Relaxed point defects in Ca2SiO4 (I4/mmm)

Each is one defect in a periodic cell, named by the atoms that it adds and removes. Nearby atoms may have rearranged, and its site needn't be the most stable one. Unless it was free, the lattice is the bulk crystal's, which may come from another functional.

One O vacancy (Ca24O47Si12), relaxed in r2SCAN:
83
Lattice="7.1331 -7.1331 0 -1.7833 -8.9163 -5.8191 3.5665 17.8326 0" pbc="T T T"
Ca 3.568 -10.71 -4.12
Ca -0.013 -7.135 -4.128
Ca 3.572 -7.133 -4.114
Ca 7.132 -7.128 -4.124
Ca 0.001 -3.575 -4.12
Ca 3.567 -3.567 -4.115
Ca 7.134 -3.571 -4.124
Ca 3.566 0.001 -4.115
Ca 7.132 0.008 -4.12
Ca 3.562 3.567 -4.114
Ca 7.147 3.568 -4.128
Ca 3.565 7.143 -4.12
O 5.35 -12.527 -4.006
O 1.791 -8.921 -4.013
O 5.353 -8.929 -4.012
O 1.787 -5.35 -4.013
O 5.35 -5.351 -4.014
O 1.781 -1.784 -4.011
O 5.352 -1.782 -4.011
O 1.783 1.784 -4.014
O 5.346 1.784 -4.013
O 8.916 1.827 -4.006
O 1.78 5.362 -4.012
O 5.342 5.354 -4.013
O 7.133 -7.089 -1.813
O 3.559 -3.562 -1.806
O 7.133 -3.61 -1.813
O 3.574 -0.004 -1.806
O 7.137 -0.013 -1.807
O 3.57 3.566 -1.807
O 7.134 3.566 -1.805
O 3.564 7.132 -1.808
O 7.135 7.134 -1.808
O 3.566 10.7 -1.805
O 7.129 10.7 -1.807
O 3.563 14.279 -1.807
Ca 5.363 -5.348 -1.691
Ca 1.782 -1.773 -1.699
Ca 5.351 -1.793 -1.699
Ca 1.77 1.782 -1.691
Ca 5.355 1.783 -1.705
Ca 8.916 1.788 -1.696
Ca 1.784 5.342 -1.699
Ca 5.35 5.349 -1.704
Ca 8.917 5.345 -1.696
Ca 5.349 8.917 -1.704
Ca 8.916 8.924 -1.699
Ca 5.345 12.483 -1.705
Si 7.132 -7.086 0
O 5.342 -3.595 0
Si 7.134 -3.613 0
O 3.567 -1.783 0
O 7.14 -1.814 0
O 1.791 0.029 0
Si 3.58 0.003 0
O 5.36 -0.019 0
Si 7.136 -0.012 0
O 3.599 1.779 0
O 7.131 1.778 0
O 1.79 3.528 0
Si 3.578 3.558 0
O 5.354 3.575 0
Si 7.132 3.567 0
O 8.916 3.567 0
O 3.558 5.346 0
O 7.138 5.353 0
O 1.781 7.126 0
Si 3.565 7.131 0
O 5.35 7.133 0
Si 7.135 7.135 0
O 8.919 7.14 0
O 3.561 8.913 0
O 7.141 8.92 0
Si 3.567 10.7 0
O 5.345 10.691 0
Si 7.122 10.708 0
O 8.909 10.738 0
O 3.569 12.488 0
O 7.101 12.487 0
Si 3.564 14.278 0
O 5.339 14.285 0
Si 7.119 14.263 0
O 3.559 16.08 0
